Relaxed structures from a DFT study of Mn on Ta's site in Ta2O5 (C2/c)

They can include metastable forms and reference structures, such as a clean host or a free molecule. Learned potentials proposed many of the starting structures, and made any amorphous part.

A periodic cell (MnO50Ta19, charge -2, atomic moments summing to 3.9 μB), relaxed in DD-RSH-CAM:
70
Lattice="6.4114 -7.3006 0.0282 -7.7548 -2.4335 5.341 -5.068 -7.3006 -5.3974" pbc="T T T"
Ta -0.675 -13.447 -4.13
O -5.422 -6.778 -4.047
Ta -3.63 -11.015 -3.932
Mn -3.553 -6.084 -3.872
O -1.782 -14.944 -3.361
O -1.798 -10.076 -3.386
O 2.118 -11.828 -2.787
O -4.288 -9.487 -2.81
O -0.787 -12.425 -2.584
O -7.185 -9.992 -2.61
O -0.805 -7.554 -2.596
O -3.295 -6.937 -2.077
O -3.297 -11.854 -2.032
O 3.137 -9.364 -1.993
Ta -1.474 -10.99 -1.473
Ta -7.853 -8.514 -1.471
Ta -1.468 -6.047 -1.481
O -6.087 -12.736 -1.357
O -6.071 -7.854 -1.366
Ta 2.094 -10.922 -1.281
O 0.297 -10.277 -1.33
Ta -4.277 -8.478 -1.306
O 0.331 -5.428 -1.334
Ta -4.349 -13.511 -1.159
Ta 2.114 -6.062 -1.223
O -2.428 -14.275 -0.672
O -8.847 -11.866 -0.74
O -2.471 -9.389 -0.706
O 3.954 -6.962 -0.657
O -2.466 -4.521 -0.688
O -4.926 -14.904 -0.094
O -4.939 -9.954 -0.121
O 1.475 -7.556 -0.096
O -4.944 -5.089 -0.114
O 1.455 -2.709 -0.084
O -7.888 -14.356 0.067
O -1.473 -11.903 0.102
O -7.838 -9.485 0.063
O -1.49 -7.035 0.063
O -1.471 -2.172 0.09
O -10.28 -10.15 0.559
O -3.951 -7.61 0.639
O -3.949 -12.489 0.669
O 2.419 -5.195 0.66
O -3.943 -2.746 0.695
Ta -8.584 -10.956 1.199
Ta -2.125 -8.527 1.209
Ta -8.533 -6.095 1.22
Ta -2.141 -3.653 1.237
O -6.747 -11.601 1.272
O -0.339 -9.162 1.322
O -6.741 -6.732 1.297
O -0.357 -4.312 1.326
Ta -4.991 -10.947 1.399
Ta -4.969 -6.064 1.419
Ta 1.452 -8.514 1.465
O -3.122 -10.05 1.99
O -9.467 -7.592 2.003
O -3.116 -5.198 1.991
O -5.613 -9.481 2.571
O 0.789 -7.072 2.608
O -5.586 -4.635 2.595
O -2.135 -7.549 2.752
O -8.54 -5.099 2.754
O -4.625 -6.985 3.33
O -4.617 -2.114 3.342
Ta -2.803 -10.935 3.917
Ta -2.789 -6.084 3.928
O -1.012 -10.29 4.008
Ta -5.654 -3.628 4.163

A periodic cell (MnO50Ta19, charge -3, atomic moments summing to 4.8 μB), relaxed in DD-RSH-CAM:
70
Lattice="6.4114 -7.3006 0.0282 -7.7548 -2.4335 5.341 -5.068 -7.3006 -5.3974" pbc="T T T"
Ta -0.714 -13.445 -4.134
O -5.546 -6.907 -4.046
Ta -3.628 -10.995 -3.928
Mn -3.628 -6.146 -3.927
O -1.801 -14.945 -3.352
O -1.774 -10.066 -3.397
O 2.094 -11.822 -2.771
O -4.272 -9.455 -2.823
O -0.773 -12.425 -2.572
O -7.181 -9.98 -2.602
O -0.804 -7.557 -2.592
O -3.257 -11.79 -2.072
O 3.144 -9.367 -1.989
O -3.26 -6.988 -1.882
Ta -1.461 -10.988 -1.47
Ta -7.854 -8.495 -1.469
Ta -1.497 -6.068 -1.462
O -6.101 -12.658 -1.409
Ta 2.098 -10.931 -1.271
O 0.31 -10.262 -1.318
Ta -4.274 -8.492 -1.279
O -6.075 -7.853 -1.341
O 0.324 -5.443 -1.318
Ta -4.372 -13.492 -1.207
Ta 2.097 -6.062 -1.231
O -8.831 -11.866 -0.757
O -2.432 -14.261 -0.68
O -2.464 -9.398 -0.677
O 3.94 -6.959 -0.669
O -2.46 -4.52 -0.669
O -4.985 -14.887 -0.324
O -4.932 -9.979 -0.108
O 1.485 -7.585 -0.127
O -4.936 -5.1 -0.104
O 1.463 -2.705 -0.1
O -7.87 -14.353 0.074
O -1.467 -11.896 0.1
O -7.834 -9.474 0.065
O -1.451 -7.039 0.11
O -1.469 -2.178 0.087
O -10.25 -10.193 0.538
O 2.398 -5.186 0.64
O -3.959 -12.508 0.655
O -3.955 -7.634 0.692
O -3.932 -2.744 0.717
Ta -8.572 -10.953 1.197
Ta -2.118 -8.525 1.217
Ta -8.55 -6.102 1.223
Ta -2.147 -3.646 1.25
O -6.738 -11.611 1.268
O -0.337 -9.177 1.342
O -6.745 -6.728 1.299
O -0.35 -4.29 1.332
Ta -4.985 -10.964 1.416
Ta -4.973 -6.078 1.429
Ta 1.443 -8.497 1.465
O -3.122 -10.054 2
O -9.421 -7.572 2.046
O -3.11 -5.202 1.991
O 0.816 -6.997 2.511
O -5.618 -9.481 2.558
O -5.576 -4.634 2.588
O -8.537 -5.073 2.742
O -2.129 -7.559 2.774
O -4.626 -6.982 3.337
O -4.622 -2.098 3.341
Ta -2.796 -10.926 3.924
Ta -2.768 -6.082 3.93
O -1.006 -10.287 4.014
Ta -5.644 -3.628 4.162

A periodic cell (MnO50Ta19, charge -4), relaxed in DD-RSH-CAM:
70
Lattice="6.4114 -7.3006 0.0282 -7.7548 -2.4335 5.341 -5.068 -7.3006 -5.3974" pbc="T T T"
Ta -0.581 -13.486 -4.141
O -5.355 -6.792 -3.965
Ta -3.639 -11.038 -3.918
Mn -3.39 -6.103 -3.656
O -1.752 -14.945 -3.357
O -1.789 -10.079 -3.409
O -4.318 -9.51 -2.821
O 2.165 -11.877 -2.705
O -0.747 -12.418 -2.607
O -7.17 -9.99 -2.63
O -0.808 -7.578 -2.608
O -3.256 -11.814 -2.075
O 3.156 -9.371 -1.978
O -3.337 -7.064 -1.866
Ta -1.675 -6.045 -1.67
Ta -1.473 -10.999 -1.523
Ta -7.871 -8.51 -1.475
O -6.088 -12.735 -1.352
O 0.29 -10.23 -1.377
O 0.284 -5.456 -1.397
Ta 2.071 -10.905 -1.256
Ta -4.339 -8.563 -1.273
O -6.1 -7.852 -1.348
Ta 2.01 -6.023 -1.202
Ta -4.369 -13.564 -1.078
O -2.398 -14.258 -0.7
O -8.821 -11.89 -0.739
O -2.488 -9.438 -0.683
O -2.471 -4.512 -0.688
O 3.998 -6.964 -0.628
O -4.907 -14.9 -0.071
O -4.974 -9.993 -0.092
O 1.493 -7.555 -0.083
O -4.957 -5.067 -0.081
O 1.444 -2.704 -0.079
O -1.498 -7.035 0.047
O -7.844 -14.374 0.071
O -1.417 -11.903 0.064
O -7.815 -9.5 0.053
O -1.453 -2.173 0.066
O -10.235 -10.178 0.57
O 2.395 -5.187 0.634
O -3.917 -12.472 0.662
O -3.997 -7.638 0.692
O -3.936 -2.739 0.705
Ta -2.075 -8.435 1.119
Ta -8.552 -10.974 1.19
Ta -8.478 -6.042 1.209
Ta -2.136 -3.64 1.207
O -6.712 -11.626 1.302
O -0.317 -9.173 1.318
O -6.708 -6.728 1.3
O -0.358 -4.326 1.319
Ta -4.941 -6.066 1.444
Ta -4.96 -10.937 1.47
Ta 1.451 -8.49 1.494
O -9.402 -7.561 1.87
O -3.12 -10.055 2.008
O -3.098 -5.195 1.989
O -5.621 -9.495 2.6
O 0.808 -7.065 2.614
O -5.568 -4.632 2.629
O -2.122 -7.556 2.751
O -8.492 -5.074 2.753
O -4.634 -6.984 3.348
O -4.608 -2.111 3.347
Ta -2.785 -10.885 3.898
Ta -2.775 -6.115 3.92
O -0.992 -10.259 4.025
Ta -5.65 -3.636 4.213

A periodic cell (MnO50Ta19, charge -4, atomic moments summing to 4 μB), relaxed in DD-RSH-CAM:
70
Lattice="6.4114 -7.3006 0.0282 -7.7548 -2.4335 5.341 -5.068 -7.3006 -5.3974" pbc="T T T"
Ta -0.713 -13.439 -4.142
O -5.541 -6.908 -4.05
Ta -3.621 -10.99 -3.935
Mn -3.629 -6.145 -3.919
O -1.8 -14.935 -3.353
O -1.768 -10.07 -3.396
O 2.085 -11.827 -2.768
O -4.265 -9.456 -2.821
O -0.766 -12.425 -2.575
O -7.185 -9.968 -2.609
O -0.812 -7.561 -2.583
O -3.257 -11.795 -2.064
O 3.141 -9.376 -1.99
O -3.267 -6.993 -1.876
Ta -1.465 -10.989 -1.475
Ta -7.847 -8.502 -1.476
Ta -1.502 -6.07 -1.462
O -6.095 -12.655 -1.407
Ta 2.098 -10.935 -1.263
O 0.306 -10.265 -1.318
Ta -4.276 -8.497 -1.271
O -6.074 -7.844 -1.346
O 0.325 -5.448 -1.318
Ta -4.369 -13.495 -1.206
Ta 2.097 -6.058 -1.221
O -8.827 -11.864 -0.756
O -2.438 -14.261 -0.681
O -2.457 -9.401 -0.678
O 3.95 -6.951 -0.665
O -2.481 -4.525 -0.668
O -4.99 -14.889 -0.315
O -4.935 -9.98 -0.107
O 1.495 -7.581 -0.126
O -4.945 -5.106 -0.104
O 1.464 -2.706 -0.111
O -7.862 -14.348 0.071
O -1.469 -11.899 0.096
O -7.831 -9.472 0.073
O -1.45 -7.035 0.117
O -1.477 -2.179 0.078
O -10.257 -10.187 0.547
O 2.413 -5.193 0.648
O -3.964 -12.507 0.651
O -3.947 -7.637 0.689
O -3.956 -2.749 0.719
Ta -8.578 -10.942 1.195
Ta -2.118 -8.523 1.217
Ta -8.549 -6.107 1.219
Ta -2.138 -3.643 1.23
O -6.74 -11.612 1.273
O -0.336 -9.174 1.334
O -6.748 -6.726 1.306
O -0.344 -4.289 1.333
Ta -4.988 -10.963 1.428
Ta -4.962 -6.077 1.438
Ta 1.449 -8.504 1.467
O -3.133 -10.055 1.995
O -9.427 -7.575 2.044
O -3.118 -5.202 1.994
O 0.808 -6.996 2.513
O -5.619 -9.481 2.557
O -5.585 -4.638 2.585
O -8.537 -5.072 2.733
O -2.117 -7.558 2.777
O -4.614 -6.981 3.341
O -4.615 -2.089 3.336
Ta -2.798 -10.916 3.912
Ta -2.769 -6.078 3.919
O -0.999 -10.301 4.016
Ta -5.635 -3.631 4.157

A periodic cell (MnO50Ta19, atomic moments summing to 3.8 μB), relaxed in DD-RSH-CAM:
70
Lattice="6.4114 -7.3006 0.0282 -7.7548 -2.4335 5.341 -5.068 -7.3006 -5.3974" pbc="T T T"
Ta -0.625 -13.434 -4.121
Ta -3.605 -10.963 -3.992
O -5.282 -6.704 -4.021
Mn -3.526 -6.111 -3.766
O -1.752 -14.928 -3.369
O -1.798 -10.054 -3.368
O 2.182 -11.957 -2.818
O -4.288 -9.5 -2.8
O -0.792 -12.41 -2.6
O -7.205 -9.996 -2.609
O -0.797 -7.553 -2.579
O -3.295 -6.949 -2.07
O -3.298 -11.835 -2.044
O 3.118 -9.414 -2.007
Ta -1.422 -10.939 -1.462
Ta -7.85 -8.515 -1.498
O -6.079 -7.85 -1.367
Ta -1.426 -6.07 -1.449
Ta -4.25 -13.324 -1.299
O -6.067 -12.785 -1.329
Ta 2.143 -10.984 -1.281
O 0.356 -10.307 -1.34
Ta -4.291 -8.512 -1.282
O 0.35 -5.415 -1.328
Ta 2.139 -6.061 -1.206
O -2.545 -14.311 -0.677
O -8.888 -11.83 -0.708
O -2.462 -9.403 -0.697
O -2.45 -4.537 -0.69
O 3.983 -6.966 -0.631
O -4.955 -14.971 -0.093
O -4.954 -9.975 -0.123
O 1.481 -7.535 -0.087
O -4.938 -5.114 -0.117
O 1.447 -2.652 -0.105
O -7.87 -14.349 0.074
O -1.512 -11.948 0.06
O -7.878 -9.473 0.053
O -1.491 -7.05 0.079
O -1.466 -2.179 0.095
O -10.382 -10.001 0.632
O -3.945 -2.765 0.64
O -3.986 -12.512 0.651
O -3.966 -7.616 0.652
O 2.465 -5.172 0.677
Ta -8.578 -10.927 1.199
Ta -2.138 -8.529 1.242
Ta -8.573 -6.114 1.206
Ta -2.123 -3.666 1.235
O -6.779 -11.584 1.297
O -0.335 -9.155 1.317
O -6.773 -6.731 1.291
O -0.335 -4.304 1.332
Ta -4.997 -10.951 1.412
Ta 1.46 -8.534 1.435
Ta -4.988 -6.077 1.43
O -3.135 -10.071 1.991
O -9.569 -7.677 1.959
O -3.124 -5.191 2.002
O -5.599 -9.49 2.593
O 0.798 -7.061 2.603
O -5.614 -4.608 2.592
O -8.576 -5.149 2.749
O -2.151 -7.546 2.775
O -4.619 -6.964 3.348
O -4.624 -2.097 3.318
Ta -2.814 -10.952 3.916
Ta -2.815 -6.067 3.932
O -1.036 -10.285 3.976
Ta -5.665 -3.587 4.122

A periodic cell (MnO50Ta19, charge +1, atomic moments summing to 1.3 μB), relaxed in DD-RSH-CAM:
70
Lattice="6.4114 -7.3006 0.0282 -7.7548 -2.4335 5.341 -5.068 -7.3006 -5.3974" pbc="T T T"
Ta -0.61 -13.448 -4.11
Ta -3.624 -10.92 -3.98
O -5.269 -6.712 -4.022
Mn -3.522 -6.097 -3.76
O -1.755 -14.938 -3.376
O -1.805 -10.068 -3.343
O 2.179 -11.941 -2.837
O -4.297 -9.486 -2.808
O -0.798 -12.428 -2.582
O -7.209 -10.014 -2.615
O -0.798 -7.544 -2.58
O -3.317 -11.847 -2.052
O -3.296 -6.943 -2.067
O 3.094 -9.395 -2.04
Ta -1.431 -10.942 -1.468
Ta -7.847 -8.539 -1.518
Ta -4.228 -13.38 -1.403
O -6.083 -7.861 -1.361
Ta -1.429 -6.089 -1.439
O -6.042 -12.819 -1.326
Ta 2.146 -10.988 -1.288
O 0.336 -10.336 -1.307
Ta -4.292 -8.51 -1.269
O 0.341 -5.392 -1.296
Ta 2.13 -5.984 -1.111
O -2.567 -14.32 -0.681
O -8.88 -11.84 -0.711
O -2.457 -9.404 -0.707
O -2.468 -4.539 -0.704
O 3.979 -6.966 -0.633
O -4.935 -9.979 -0.112
O 1.49 -7.564 -0.133
O -4.937 -5.129 -0.132
O 1.448 -2.665 -0.121
O -4.889 -14.913 -0.036
O -7.857 -14.359 0.095
O -1.657 -11.96 0.084
O -7.879 -9.47 0.054
O -1.481 -7.055 0.088
O -1.471 -2.188 0.079
O -10.371 -10.035 0.631
O -3.941 -2.785 0.621
O -3.988 -12.502 0.661
O -3.939 -7.623 0.651
O 2.458 -5.168 0.687
Ta -8.615 -10.911 1.187
Ta -8.474 -6.167 1.234
Ta -2.104 -3.672 1.217
O -6.799 -11.583 1.315
O -0.328 -9.178 1.302
Ta -2.128 -8.538 1.251
O -6.714 -6.761 1.309
O -0.334 -4.311 1.335
Ta 1.468 -8.575 1.387
Ta -4.916 -6.063 1.431
Ta -5.115 -10.782 1.528
O -3.148 -10.07 1.999
O -9.563 -7.666 1.953
O -3.11 -5.202 1.998
O 0.784 -7.058 2.5
O -5.666 -9.365 2.577
O -5.603 -4.605 2.57
O -8.564 -5.158 2.745
O -2.14 -7.558 2.783
O -4.638 -2.095 3.305
O -4.607 -6.954 3.366
Ta -2.804 -10.945 3.901
O -1.033 -10.279 3.973
Ta -2.791 -6.077 3.958
Ta -5.662 -3.589 4.104
